Relaxed surfaces of Ir2Si3 (P63/mmc)

Miller indices refer to the conventional cell with roughly a = 3.8 Å, c = 12.4 Å. A slab's termination, or an adsorbate's site, needn't be the most stable one. Unless it was free, the lattice is the bulk crystal's, which may come from another functional.

A (10-10) slab (12 Ir and 18 Si atoms), relaxed in RPBE with the first 12 atoms held:
30
Lattice="3.8218 0 0 0 12.4074 0 0 0 24.2493" pbc="T T F"
Si 1.911 3.102 10.47
Si 1.911 9.306 10.47
Ir 0 1.717 11.573
Ir 0 4.487 11.573
Si 0 6.944 11.573
Si 0 11.667 11.573
Si 1.911 0.741 12.676
Si 1.911 5.463 12.676
Ir 1.911 7.92 12.676
Ir 1.911 10.691 12.676
Si 0 3.102 13.78
Si 0 9.306 13.78
Si 0 3.102 7.657
Ir 1.911 1.731 8.289
Ir 1.911 4.473 8.289
Si 1.911 6.882 8.389
Si 1.911 11.729 8.389
Si 0 0.74 9.382
Si 0 5.464 9.382
Ir 0 7.918 9.438
Ir 0 10.694 9.438
Ir 1.911 1.714 14.811
Ir 1.911 4.49 14.811
Si 1.911 6.943 14.867
Si 1.911 11.668 14.867
Si 0 0.678 15.86
Si 0 5.525 15.86
Ir 0 7.934 15.961
Ir 0 10.677 15.961
Si 1.911 9.306 16.592

A (10-10) slab (12 Ir and 18 Si atoms), relaxed in RPBE with the first 15 atoms held:
30
Lattice="3.8218 0 0 0 12.4074 0 0 0 24.2493" pbc="T T F"
Si 0 3.102 6.407
Ir 1.911 1.731 7.039
Ir 1.911 4.473 7.039
Si 1.911 6.882 7.139
Si 1.911 11.729 7.139
Si 0 0.74 8.132
Si 0 5.464 8.132
Ir 0 7.918 8.188
Ir 0 10.694 8.188
Si 1.911 3.102 9.22
Si 1.911 9.306 9.22
Ir 0 1.717 10.323
Ir 0 4.487 10.323
Si 0 6.944 10.323
Si 0 11.667 10.323
Si 1.911 0.716 11.37
Si 1.911 5.487 11.37
Ir 1.911 7.924 11.393
Ir 1.911 10.687 11.393
Si 0 3.102 12.632
Si 0 9.306 12.574
Ir 1.911 1.693 13.519
Ir 1.911 4.51 13.519
Si 1.911 6.959 13.592
Si 1.911 11.652 13.592
Si 0 0.674 14.59
Si 0 5.53 14.59
Ir 0 7.932 14.716
Ir 0 10.679 14.716
Si 1.911 9.306 15.357

A (10-10) slab with C added as an adsorbate (1 C, 24 Ir and 36 Si atoms), relaxed in RPBE with the first 30 atoms held:
61
Lattice="7.6436 0 0 0 12.4074 0 0 0 24.2493" pbc="T T F"
Si 0 3.102 6.407
Si 3.822 3.102 6.407
Ir 1.911 1.731 7.039
Ir 5.733 1.731 7.039
Ir 1.911 4.473 7.039
Ir 5.733 4.473 7.039
Si 1.911 6.882 7.139
Si 5.733 6.882 7.139
Si 1.911 11.729 7.139
Si 5.733 11.729 7.139
Si 0 0.74 8.132
Si 3.822 0.74 8.132
Si 0 5.464 8.132
Si 3.822 5.464 8.132
Ir 0 7.918 8.188
Ir 3.822 7.918 8.188
Ir 0 10.694 8.188
Ir 3.822 10.694 8.188
Si 1.911 3.102 9.22
Si 5.733 3.102 9.22
Si 1.911 9.306 9.22
Si 5.733 9.306 9.22
Ir 0 1.717 10.323
Ir 3.822 1.717 10.323
Ir 0 4.487 10.323
Ir 3.822 4.487 10.323
Si 0 6.944 10.323
Si 3.822 6.944 10.323
Si 0 11.667 10.323
Si 3.822 11.667 10.323
Ir 1.931 7.926 11.341
Ir 5.712 7.926 11.342
Si 1.922 0.734 11.367
Si 5.722 0.734 11.367
Si 1.91 5.484 11.391
Si 5.733 5.484 11.391
Ir 1.903 10.717 11.469
Ir 5.741 10.717 11.469
Si 0 8.975 12.404
Si 0 2.96 12.611
Si 3.822 9.305 12.589
Si 3.822 3.526 12.675
Ir 2.166 1.756 13.517
Ir 5.477 1.756 13.517
Ir 1.712 4.613 13.59
Ir 5.932 4.613 13.59
Si 1.897 7.093 13.612
Si 5.746 7.093 13.612
Si 2.171 11.735 13.62
Si 5.473 11.735 13.62
Ir 0 10.824 13.933
Si 0 0.84 14.092
Si 3.822 5.508 14.514
Ir 3.821 7.954 14.66
Ir 0 8.128 14.704
Si 0 5.797 14.803
Si 3.822 0.732 14.968
Ir 3.822 10.76 15.062
Si 1.758 9.739 15.617
Si 5.886 9.739 15.617
C 0 10.01 15.981

A (10-10) slab with C added as an adsorbate (1 C, 24 Ir and 36 Si atoms), relaxed in RPBE with the first 30 atoms held:
61
Lattice="7.6436 0 0 0 12.4074 0 0 0 24.2493" pbc="T T F"
Si 0 3.102 6.407
Si 3.822 3.102 6.407
Ir 1.911 1.731 7.039
Ir 5.733 1.731 7.039
Ir 1.911 4.473 7.039
Ir 5.733 4.473 7.039
Si 1.911 6.882 7.139
Si 5.733 6.882 7.139
Si 1.911 11.729 7.139
Si 5.733 11.729 7.139
Si 0 0.74 8.132
Si 3.822 0.74 8.132
Si 0 5.464 8.132
Si 3.822 5.464 8.132
Ir 0 7.918 8.188
Ir 3.822 7.918 8.188
Ir 0 10.694 8.188
Ir 3.822 10.694 8.188
Si 1.911 3.102 9.22
Si 5.733 3.102 9.22
Si 1.911 9.306 9.22
Si 5.733 9.306 9.22
Ir 0 1.717 10.323
Ir 3.822 1.717 10.323
Ir 0 4.487 10.323
Ir 3.822 4.487 10.323
Si 0 6.944 10.323
Si 3.822 6.944 10.323
Si 0 11.667 10.323
Si 3.822 11.667 10.323
Si 5.733 0.74 11.335
Si 1.911 5.47 11.335
Si 5.733 5.518 11.347
Si 1.911 0.705 11.415
Ir 1.911 7.915 11.407
Ir 5.733 7.94 11.402
Ir 1.911 10.68 11.422
Ir 5.733 10.704 11.357
Si 0.026 3.047 12.627
Si 3.796 3.047 12.627
Si 3.831 9.291 12.634
Si 7.634 9.291 12.634
Ir 5.733 1.702 13.504
Ir 1.911 4.493 13.507
Ir 5.733 4.524 13.482
Si 1.911 6.918 13.536
Si 5.733 11.688 13.506
Ir 1.911 1.605 13.607
Si 5.733 6.997 13.613
Si 1.911 11.513 13.669
Si 3.848 0.649 14.599
Si 7.618 0.649 14.599
Si 3.841 5.462 14.558
Si 7.624 5.462 14.558
Ir 3.956 10.664 14.733
Ir 7.51 10.664 14.733
Ir 0.076 7.846 14.813
Ir 3.745 7.846 14.813
C 1.911 8.079 15.475
Si 5.733 9.017 15.546
Si 1.911 9.984 15.892

A (10-10) slab (24 Ir and 36 Si atoms), relaxed in RPBE with the first 30 atoms held:
60
Lattice="7.6436 0 0 0 12.4074 0 0 0 24.2493" pbc="T T F"
Si 0 3.102 6.407
Si 3.822 3.102 6.407
Ir 1.911 1.731 7.039
Ir 5.733 1.731 7.039
Ir 1.911 4.473 7.039
Ir 5.733 4.473 7.039
Si 1.911 6.882 7.139
Si 5.733 6.882 7.139
Si 1.911 11.729 7.139
Si 5.733 11.729 7.139
Si 0 0.74 8.132
Si 3.822 0.74 8.132
Si 0 5.464 8.132
Si 3.822 5.464 8.132
Ir 0 7.918 8.188
Ir 3.822 7.918 8.188
Ir 0 10.694 8.188
Ir 3.822 10.694 8.188
Si 1.911 3.102 9.22
Si 5.733 3.102 9.22
Si 1.911 9.306 9.22
Si 5.733 9.306 9.22
Ir 0 1.717 10.323
Ir 3.822 1.717 10.323
Ir 0 4.487 10.323
Ir 3.822 4.487 10.323
Si 0 6.944 10.323
Si 3.822 6.944 10.323
Si 0 11.667 10.323
Si 3.822 11.667 10.323
Si 1.917 0.738 11.366
Si 5.726 0.738 11.366
Si 1.909 5.483 11.385
Si 5.735 5.483 11.385
Ir 1.929 7.925 11.35
Ir 5.715 7.925 11.35
Ir 1.905 10.715 11.458
Ir 5.739 10.715 11.458
Si 0 8.946 12.439
Si 0 2.913 12.635
Si 3.822 9.34 12.605
Si 3.822 3.522 12.668
Ir 2.173 1.766 13.511
Ir 5.471 1.766 13.511
Ir 1.702 4.607 13.581
Ir 5.941 4.607 13.581
Si 1.892 7.067 13.612
Si 5.752 7.067 13.612
Si 2.154 11.763 13.604
Si 5.489 11.763 13.604
Ir 0 10.82 13.917
Si 0 0.825 14.188
Si 3.822 5.486 14.505
Ir 3.821 7.931 14.66
Ir 0 8.102 14.772
Si 0 5.765 14.855
Si 3.822 0.705 14.972
Ir 3.822 10.711 14.986
Si 1.716 9.713 15.346
Si 5.928 9.713 15.346

A (10-10) slab with O added as an adsorbate (24 Ir, 1 O and 36 Si atoms), relaxed in RPBE with the first 30 atoms held:
61
Lattice="7.6436 0 0 0 12.4074 0 0 0 24.2493" pbc="T T F"
Si 0 3.102 6.407
Si 3.822 3.102 6.407
Ir 1.911 1.731 7.039
Ir 5.733 1.731 7.039
Ir 1.911 4.473 7.039
Ir 5.733 4.473 7.039
Si 1.911 6.882 7.139
Si 5.733 6.882 7.139
Si 1.911 11.729 7.139
Si 5.733 11.729 7.139
Si 0 0.74 8.132
Si 3.822 0.74 8.132
Si 0 5.464 8.132
Si 3.822 5.464 8.132
Ir 0 7.918 8.188
Ir 3.822 7.918 8.188
Ir 0 10.694 8.188
Ir 3.822 10.694 8.188
Si 1.911 3.102 9.22
Si 5.733 3.102 9.22
Si 1.911 9.306 9.22
Si 5.733 9.306 9.22
Ir 0 1.717 10.323
Ir 3.822 1.717 10.323
Ir 0 4.487 10.323
Ir 3.822 4.487 10.323
Si 0 6.944 10.323
Si 3.822 6.944 10.323
Si 0 11.667 10.323
Si 3.822 11.667 10.323
Si 1.905 0.723 11.325
Si 5.729 5.456 11.337
Si 5.74 0.692 11.38
Si 1.915 5.495 11.399
Ir 1.917 7.926 11.401
Ir 5.729 7.899 11.375
Ir 1.899 10.698 11.39
Ir 5.749 10.672 11.417
Si 3.749 2.821 12.632
Si 3.825 9.292 12.575
Si 0.009 9.425 12.617
Si 7.581 3.458 12.659
Ir 1.635 1.738 13.473
Ir 5.433 4.475 13.504
Si 5.63 6.878 13.504
Si 1.779 11.71 13.529
Ir 5.842 1.626 13.573
Ir 2.063 4.592 13.601
Si 1.938 7.047 13.633
Si 5.755 11.581 13.643
Si 3.726 0.809 14.444
Si 7.566 5.421 14.488
Ir 7.495 7.862 14.613
Ir 3.688 10.812 14.658
Ir 3.976 8.053 14.806
Si 7.621 0.747 14.862
Si 3.805 5.681 14.861
Ir 0.159 10.573 14.967
Si 1.892 8.981 15.448
Si 5.7 9.624 15.457
O 0.105 12.348 16.257

A (10-10) slab with O added as an adsorbate (24 Ir, 1 O and 36 Si atoms), relaxed in RPBE with the first 30 atoms held:
61
Lattice="7.6436 0 0 0 12.4074 0 0 0 24.2493" pbc="T T F"
Si 0 3.102 6.407
Si 3.822 3.102 6.407
Ir 1.911 1.731 7.039
Ir 5.733 1.731 7.039
Ir 1.911 4.473 7.039
Ir 5.733 4.473 7.039
Si 1.911 6.882 7.139
Si 5.733 6.882 7.139
Si 1.911 11.729 7.139
Si 5.733 11.729 7.139
Si 0 0.74 8.132
Si 3.822 0.74 8.132
Si 0 5.464 8.132
Si 3.822 5.464 8.132
Ir 0 7.918 8.188
Ir 3.822 7.918 8.188
Ir 0 10.694 8.188
Ir 3.822 10.694 8.188
Si 1.911 3.102 9.22
Si 5.733 3.102 9.22
Si 1.911 9.306 9.22
Si 5.733 9.306 9.22
Ir 0 1.717 10.323
Ir 3.822 1.717 10.323
Ir 0 4.487 10.323
Ir 3.822 4.487 10.323
Si 0 6.944 10.323
Si 3.822 6.944 10.323
Si 0 11.667 10.323
Si 3.822 11.667 10.323
Si 5.733 5.524 11.345
Si 1.911 0.773 11.377
Si 5.733 0.766 11.402
Si 1.911 5.517 11.36
Ir 1.911 7.961 11.401
Ir 5.733 7.965 11.392
Ir 1.911 10.738 11.448
Ir 5.733 10.749 11.45
Si 3.824 3.065 12.608
Si 7.642 3.065 12.608
Si 0 8.995 12.654
Si 3.821 8.995 12.654
Ir 5.733 4.549 13.484
Ir 1.911 4.554 13.513
Ir 1.911 1.748 13.558
Ir 5.733 1.731 13.581
Si 1.911 7.016 13.644
Si 5.733 7.012 13.627
Si 5.733 11.721 13.604
Si 1.911 11.773 13.55
Si 3.829 5.472 14.549
Si 7.636 5.472 14.549
Ir 0.038 10.633 14.536
Ir 3.784 10.633 14.536
Si 0.006 0.677 14.603
Si 3.816 0.677 14.603
Ir 3.865 7.824 14.845
Ir 7.601 7.824 14.845
Si 5.733 9.46 15.371
Si 1.911 9.603 15.629
O 1.911 8.356 16.631

A (10-10) slab (24 Ir and 36 Si atoms), relaxed in RPBE with the first 30 atoms held:
60
Lattice="7.6436 0 0 0 12.4074 0 0 0 24.2493" pbc="T T F"
Si 0 3.102 6.407
Si 3.822 3.102 6.407
Ir 1.911 1.731 7.039
Ir 5.733 1.731 7.039
Ir 1.911 4.473 7.039
Ir 5.733 4.473 7.039
Si 1.911 6.882 7.139
Si 5.733 6.882 7.139
Si 1.911 11.729 7.139
Si 5.733 11.729 7.139
Si 0 0.74 8.132
Si 3.822 0.74 8.132
Si 0 5.464 8.132
Si 3.822 5.464 8.132
Ir 0 7.918 8.188
Ir 3.822 7.918 8.188
Ir 0 10.694 8.188
Ir 3.822 10.694 8.188
Si 1.911 3.102 9.22
Si 5.733 3.102 9.22
Si 1.911 9.306 9.22
Si 5.733 9.306 9.22
Ir 0 1.717 10.323
Ir 3.822 1.717 10.323
Ir 0 4.487 10.323
Ir 3.822 4.487 10.323
Si 0 6.944 10.323
Si 3.822 6.944 10.323
Si 0 11.667 10.323
Si 3.822 11.667 10.323
Si 1.906 0.745 11.334
Si 5.728 5.459 11.335
Si 5.738 0.7 11.394
Si 1.916 5.502 11.395
Ir 1.918 7.936 11.408
Ir 5.729 7.903 11.377
Ir 1.908 10.708 11.379
Ir 5.74 10.675 11.411
Si 0.007 9.312 12.577
Si 3.828 9.302 12.575
Si 3.763 2.767 12.658
Si 7.584 3.438 12.657
Ir 1.614 1.742 13.493
Ir 5.435 4.464 13.494
Si 5.647 6.876 13.504
Si 1.826 11.738 13.506
Ir 5.896 1.619 13.587
Ir 2.073 4.586 13.588
Si 1.944 7.044 13.639
Si 5.77 11.567 13.641
Si 3.753 0.814 14.482
Si 7.574 5.39 14.486
Ir 7.503 7.817 14.661
Ir 3.684 10.798 14.661
Si 7.638 0.534 14.84
Si 3.815 5.672 14.839
Ir 4.001 8.047 14.818
Ir 0.181 10.568 14.822
Si 1.903 8.957 15.44
Si 5.727 9.656 15.443

A (10-10) slab with H added as an adsorbate (1 H, 24 Ir and 36 Si atoms), relaxed in RPBE with the first 30 atoms held:
61
Lattice="7.6436 0 0 0 12.4074 0 0 0 24.2493" pbc="T T F"
Si 0 3.102 6.407
Si 3.822 3.102 6.407
Ir 1.911 1.731 7.039
Ir 5.733 1.731 7.039
Ir 1.911 4.473 7.039
Ir 5.733 4.473 7.039
Si 1.911 6.882 7.139
Si 5.733 6.882 7.139
Si 1.911 11.729 7.139
Si 5.733 11.729 7.139
Si 0 0.74 8.132
Si 3.822 0.74 8.132
Si 0 5.464 8.132
Si 3.822 5.464 8.132
Ir 0 7.918 8.188
Ir 3.822 7.918 8.188
Ir 0 10.694 8.188
Ir 3.822 10.694 8.188
Si 1.911 3.102 9.22
Si 5.733 3.102 9.22
Si 1.911 9.306 9.22
Si 5.733 9.306 9.22
Ir 0 1.717 10.323
Ir 3.822 1.717 10.323
Ir 0 4.487 10.323
Ir 3.822 4.487 10.323
Si 0 6.944 10.323
Si 3.822 6.944 10.323
Si 0 11.667 10.323
Si 3.822 11.667 10.323
Ir 1.932 7.928 11.348
Ir 5.711 7.928 11.348
Si 1.916 0.734 11.362
Si 5.728 0.734 11.362
Si 1.905 5.486 11.378
Si 5.738 5.486 11.378
Ir 1.902 10.717 11.46
Ir 5.741 10.717 11.46
Si 0 8.962 12.421
Si 3.822 9.346 12.608
Si 0 2.823 12.698
Si 3.822 3.542 12.652
Ir 2.217 1.778 13.477
Ir 5.426 1.778 13.477
Ir 1.7 4.601 13.572
Ir 5.944 4.601 13.572
Si 1.894 7.065 13.605
Si 5.749 7.065 13.605
Si 2.127 11.782 13.61
Si 5.516 11.782 13.61
Ir 0 10.799 13.943
Si 0 0.851 14.375
Si 3.822 5.478 14.48
Ir 3.822 7.913 14.671
Si 0 5.762 14.838
Ir 0 8.096 14.751
Si 3.822 0.7 14.96
Ir 3.822 10.706 14.964
Si 1.718 9.709 15.337
Si 5.926 9.709 15.337
H 0 1.177 15.837

A (10-10) slab with H added as an adsorbate (1 H, 24 Ir and 36 Si atoms), relaxed in RPBE with the first 30 atoms held:
61
Lattice="7.6436 0 0 0 12.4074 0 0 0 24.2493" pbc="T T F"
Si 0 3.102 6.407
Si 3.822 3.102 6.407
Ir 1.911 1.731 7.039
Ir 5.733 1.731 7.039
Ir 1.911 4.473 7.039
Ir 5.733 4.473 7.039
Si 1.911 6.882 7.139
Si 5.733 6.882 7.139
Si 1.911 11.729 7.139
Si 5.733 11.729 7.139
Si 0 0.74 8.132
Si 3.822 0.74 8.132
Si 0 5.464 8.132
Si 3.822 5.464 8.132
Ir 0 7.918 8.188
Ir 3.822 7.918 8.188
Ir 0 10.694 8.188
Ir 3.822 10.694 8.188
Si 1.911 3.102 9.22
Si 5.733 3.102 9.22
Si 1.911 9.306 9.22
Si 5.733 9.306 9.22
Ir 0 1.717 10.323
Ir 3.822 1.717 10.323
Ir 0 4.487 10.323
Ir 3.822 4.487 10.323
Si 0 6.944 10.323
Si 3.822 6.944 10.323
Si 0 11.667 10.323
Si 3.822 11.667 10.323
Si 1.911 0.74 11.417
Si 5.733 0.717 11.37
Si 1.911 5.464 11.417
Si 5.733 5.487 11.37
Ir 1.911 7.921 11.39
Ir 5.733 7.925 11.385
Ir 1.911 10.69 11.39
Ir 5.733 10.686 11.385
Si 3.834 3.102 12.586
Si 7.631 3.102 12.587
Si 0.004 9.306 12.556
Si 3.818 9.306 12.558
Ir 5.733 1.696 13.523
Ir 5.733 4.508 13.523
Ir 1.911 1.712 13.636
Ir 1.911 4.492 13.636
Si 1.913 6.935 13.587
Si 5.731 6.953 13.577
Si 1.913 11.676 13.587
Si 5.731 11.658 13.577
Si 3.848 0.669 14.632
Si 7.617 0.67 14.632
Si 3.848 5.535 14.632
Si 7.617 5.534 14.632
Ir 0.001 7.932 14.703
Ir 3.822 7.932 14.708
Ir 0.001 10.68 14.703
Ir 3.822 10.679 14.708
H 1.916 3.102 14.81
Si 1.911 9.306 15.338
Si 5.734 9.306 15.341

A (10-10) slab with H added as an adsorbate (1 H, 24 Ir and 36 Si atoms), relaxed in RPBE with the first 30 atoms held:
61
Lattice="7.6436 0 0 0 12.4074 0 0 0 24.2493" pbc="T T F"
Si 0 3.102 6.407
Si 3.822 3.102 6.407
Ir 1.911 1.731 7.039
Ir 5.733 1.731 7.039
Ir 1.911 4.473 7.039
Ir 5.733 4.473 7.039
Si 1.911 6.882 7.139
Si 5.733 6.882 7.139
Si 1.911 11.729 7.139
Si 5.733 11.729 7.139
Si 0 0.74 8.132
Si 3.822 0.74 8.132
Si 0 5.464 8.132
Si 3.822 5.464 8.132
Ir 0 7.918 8.188
Ir 3.822 7.918 8.188
Ir 0 10.694 8.188
Ir 3.822 10.694 8.188
Si 1.911 3.102 9.22
Si 5.733 3.102 9.22
Si 1.911 9.306 9.22
Si 5.733 9.306 9.22
Ir 0 1.717 10.323
Ir 3.822 1.717 10.323
Ir 0 4.487 10.323
Ir 3.822 4.487 10.323
Si 0 6.944 10.323
Si 3.822 6.944 10.323
Si 0 11.667 10.323
Si 3.822 11.667 10.323
Si 1.916 0.722 11.364
Si 5.727 0.722 11.364
Si 1.909 5.483 11.371
Si 5.734 5.483 11.371
Ir 1.917 7.922 11.373
Ir 5.726 7.922 11.373
Ir 1.9 10.7 11.42
Ir 5.744 10.7 11.42
Si 0 9.158 12.496
Si 0 2.887 12.614
Si 3.822 9.342 12.578
Si 3.822 3.491 12.679
Ir 2.122 1.72 13.519
Ir 5.522 1.72 13.519
Ir 1.69 4.561 13.554
Ir 5.953 4.561 13.554
Si 1.865 7.012 13.588
Si 5.779 7.012 13.588
Si 1.992 11.673 13.6
Si 5.652 11.673 13.6
Si 0 0.879 14.353
Si 3.822 5.456 14.504
Ir 3.822 7.872 14.658
Ir 0 10.925 14.728
Si 3.822 0.587 14.807
Si 0 5.745 14.822
Ir 0 8.123 14.764
Ir 3.822 10.62 14.821
Si 1.913 9.335 15.395
Si 5.731 9.335 15.395
H 0 11.511 16.225

A (10-10) slab with H added as an adsorbate (1 H, 24 Ir and 36 Si atoms), relaxed in RPBE with the first 30 atoms held:
61
Lattice="7.6436 0 0 0 12.4074 0 0 0 24.2493" pbc="T T F"
Si 0 3.102 6.407
Si 3.822 3.102 6.407
Ir 1.911 1.731 7.039
Ir 5.733 1.731 7.039
Ir 1.911 4.473 7.039
Ir 5.733 4.473 7.039
Si 1.911 6.882 7.139
Si 5.733 6.882 7.139
Si 1.911 11.729 7.139
Si 5.733 11.729 7.139
Si 0 0.74 8.132
Si 3.822 0.74 8.132
Si 0 5.464 8.132
Si 3.822 5.464 8.132
Ir 0 7.918 8.188
Ir 3.822 7.918 8.188
Ir 0 10.694 8.188
Ir 3.822 10.694 8.188
Si 1.911 3.102 9.22
Si 5.733 3.102 9.22
Si 1.911 9.306 9.22
Si 5.733 9.306 9.22
Ir 0 1.717 10.323
Ir 3.822 1.717 10.323
Ir 0 4.487 10.323
Ir 3.822 4.487 10.323
Si 0 6.944 10.323
Si 3.822 6.944 10.323
Si 0 11.667 10.323
Si 3.822 11.667 10.323
Si 1.905 0.742 11.33
Si 5.728 5.458 11.327
Si 5.738 0.698 11.393
Si 1.915 5.504 11.388
Ir 1.912 7.932 11.41
Ir 5.738 7.897 11.407
Ir 1.915 10.703 11.381
Ir 5.731 10.672 11.405
Si 3.726 2.732 12.644
Si 3.824 9.25 12.581
Si 0.01 9.395 12.575
Si 7.553 3.475 12.705
Ir 1.579 1.742 13.481
Ir 5.354 4.44 13.453
Si 5.617 6.818 13.524
Si 1.799 11.746 13.506
Ir 5.87 1.613 13.587
Ir 2.092 4.574 13.559
Si 1.927 7.013 13.643
Si 5.752 11.57 13.639
Si 3.726 0.815 14.475
Si 7.555 5.35 14.564
Ir 7.475 7.838 14.564
Ir 3.66 10.787 14.642
Ir 3.994 8.036 14.836
Ir 0.173 10.576 14.833
Si 7.613 0.547 14.863
Si 3.794 5.653 14.857
Si 1.877 8.946 15.409
Si 5.716 9.66 15.433
H 7.497 4.814 15.967

A (10-10) slab with H added as an adsorbate (1 H, 24 Ir and 36 Si atoms), relaxed in RPBE with the first 30 atoms held:
61
Lattice="7.6436 0 0 0 12.4074 0 0 0 24.2493" pbc="T T F"
Si 0 3.102 6.407
Si 3.822 3.102 6.407
Ir 1.911 1.731 7.039
Ir 5.733 1.731 7.039
Ir 1.911 4.473 7.039
Ir 5.733 4.473 7.039
Si 1.911 6.882 7.139
Si 5.733 6.882 7.139
Si 1.911 11.729 7.139
Si 5.733 11.729 7.139
Si 0 0.74 8.132
Si 3.822 0.74 8.132
Si 0 5.464 8.132
Si 3.822 5.464 8.132
Ir 0 7.918 8.188
Ir 3.822 7.918 8.188
Ir 0 10.694 8.188
Ir 3.822 10.694 8.188
Si 1.911 3.102 9.22
Si 5.733 3.102 9.22
Si 1.911 9.306 9.22
Si 5.733 9.306 9.22
Ir 0 1.717 10.323
Ir 3.822 1.717 10.323
Ir 0 4.487 10.323
Ir 3.822 4.487 10.323
Si 0 6.944 10.323
Si 3.822 6.944 10.323
Si 0 11.667 10.323
Si 3.822 11.667 10.323
Si 1.905 0.745 11.334
Si 5.73 5.459 11.339
Si 5.738 0.706 11.39
Si 1.912 5.498 11.397
Ir 1.908 7.934 11.401
Ir 5.736 7.906 11.361
Ir 1.92 10.712 11.408
Ir 5.73 10.687 11.435
Si 3.835 9.172 12.521
Si 3.744 2.865 12.608
Si 0.001 9.337 12.593
Si 7.576 3.491 12.671
Ir 1.615 1.764 13.489
Ir 5.423 4.504 13.516
Si 5.647 6.915 13.505
Si 1.8 11.748 13.519
Ir 5.872 1.653 13.581
Ir 2.066 4.617 13.609
Si 1.921 7.073 13.64
Si 5.772 11.604 13.653
Si 3.732 0.896 14.395
Si 7.561 5.423 14.522
Ir 7.5 7.853 14.67
Si 7.621 0.585 14.834
Ir 3.983 8.117 14.797
Ir 0.152 10.613 14.849
Ir 3.669 10.922 14.776
Si 3.802 5.732 14.853
Si 1.888 8.997 15.454
Si 5.712 9.677 15.45
H 3.61 11.524 16.264

A (10-10) slab with CH3 added as an adsorbate (1 C, 3 H, 24 Ir and 36 Si atoms), relaxed in RPBE with the first 30 atoms held:
64
Lattice="7.6436 0 0 0 12.4074 0 0 0 24.2493" pbc="T T F"
Si 0 3.102 6.407
Si 3.822 3.102 6.407
Ir 1.911 1.731 7.039
Ir 5.733 1.731 7.039
Ir 1.911 4.473 7.039
Ir 5.733 4.473 7.039
Si 1.911 6.882 7.139
Si 5.733 6.882 7.139
Si 1.911 11.729 7.139
Si 5.733 11.729 7.139
Si 0 0.74 8.132
Si 3.822 0.74 8.132
Si 0 5.464 8.132
Si 3.822 5.464 8.132
Ir 0 7.918 8.188
Ir 3.822 7.918 8.188
Ir 0 10.694 8.188
Ir 3.822 10.694 8.188
Si 1.911 3.102 9.22
Si 5.733 3.102 9.22
Si 1.911 9.306 9.22
Si 5.733 9.306 9.22
Ir 0 1.717 10.323
Ir 3.822 1.717 10.323
Ir 0 4.487 10.323
Ir 3.822 4.487 10.323
Si 0 6.944 10.323
Si 3.822 6.944 10.323
Si 0 11.667 10.323
Si 3.822 11.667 10.323
Si 5.724 0.739 11.327
Si 1.906 5.463 11.328
Si 1.918 0.693 11.388
Si 5.737 5.507 11.39
Ir 1.905 7.906 11.38
Ir 5.745 7.941 11.402
Ir 1.922 10.678 11.421
Ir 5.726 10.712 11.403
Si 7.573 2.787 12.648
Si 0.007 9.325 12.582
Si 3.82 9.26 12.553
Si 3.751 3.463 12.678
Ir 5.426 1.765 13.47
Ir 1.591 4.469 13.48
Si 1.816 6.869 13.508
Si 5.637 11.791 13.523
Ir 2.076 1.632 13.564
Ir 5.902 4.597 13.581
Si 5.768 7.043 13.637
Si 1.957 11.599 13.659
Si 7.573 0.841 14.455
Si 3.749 5.389 14.506
Ir 3.676 7.824 14.652
Ir 4.006 10.57 14.74
Ir 7.493 10.822 14.67
Ir 0.182 8.063 14.807
Si 3.815 0.592 14.939
Si 7.633 5.675 14.872
Si 5.722 8.968 15.407
Si 1.907 9.677 15.415
C 3.811 1.176 16.753
H 3.761 2.271 16.811
H 4.729 0.827 17.249
H 2.946 0.743 17.276

A (10-10) slab with O2H added as an adsorbate (1 H, 24 Ir, 2 O and 36 Si atoms), relaxed in RPBE with the first 30 atoms held:
63
Lattice="7.6436 0 0 0 12.4074 0 0 0 24.2493" pbc="T T F"
Si 0 3.102 6.407
Si 3.822 3.102 6.407
Ir 1.911 1.731 7.039
Ir 5.733 1.731 7.039
Ir 1.911 4.473 7.039
Ir 5.733 4.473 7.039
Si 1.911 6.882 7.139
Si 5.733 6.882 7.139
Si 1.911 11.729 7.139
Si 5.733 11.729 7.139
Si 0 0.74 8.132
Si 3.822 0.74 8.132
Si 0 5.464 8.132
Si 3.822 5.464 8.132
Ir 0 7.918 8.188
Ir 3.822 7.918 8.188
Ir 0 10.694 8.188
Ir 3.822 10.694 8.188
Si 1.911 3.102 9.22
Si 5.733 3.102 9.22
Si 1.911 9.306 9.22
Si 5.733 9.306 9.22
Ir 0 1.717 10.323
Ir 3.822 1.717 10.323
Ir 0 4.487 10.323
Ir 3.822 4.487 10.323
Si 0 6.944 10.323
Si 3.822 6.944 10.323
Si 0 11.667 10.323
Si 3.822 11.667 10.323
Si 1.902 0.741 11.33
Si 5.727 5.463 11.33
Si 5.74 0.695 11.391
Si 1.916 5.506 11.393
Ir 1.922 7.939 11.401
Ir 5.728 7.905 11.377
Ir 1.906 10.71 11.395
Ir 5.743 10.677 11.419
Si 3.828 9.323 12.581
Si 7.643 9.259 12.554
Si 3.755 2.778 12.655
Si 7.577 3.456 12.678
Ir 1.607 1.757 13.479
Ir 5.42 4.472 13.483
Si 5.64 6.873 13.507
Si 1.818 11.778 13.516
Ir 5.901 1.627 13.57
Ir 2.079 4.598 13.585
Si 1.95 7.045 13.638
Si 5.771 11.59 13.655
Si 3.753 0.832 14.464
Si 7.571 5.389 14.504
Ir 7.503 7.826 14.653
Ir 3.669 10.815 14.67
Ir 4.007 8.062 14.811
Ir 0.181 10.574 14.753
Si 7.636 0.579 14.93
Si 3.815 5.677 14.87
Si 1.902 8.97 15.414
Si 5.728 9.681 15.429
O 7.619 0.883 16.602
O 7.465 2.36 16.902
H 0.62 2.472 17.454
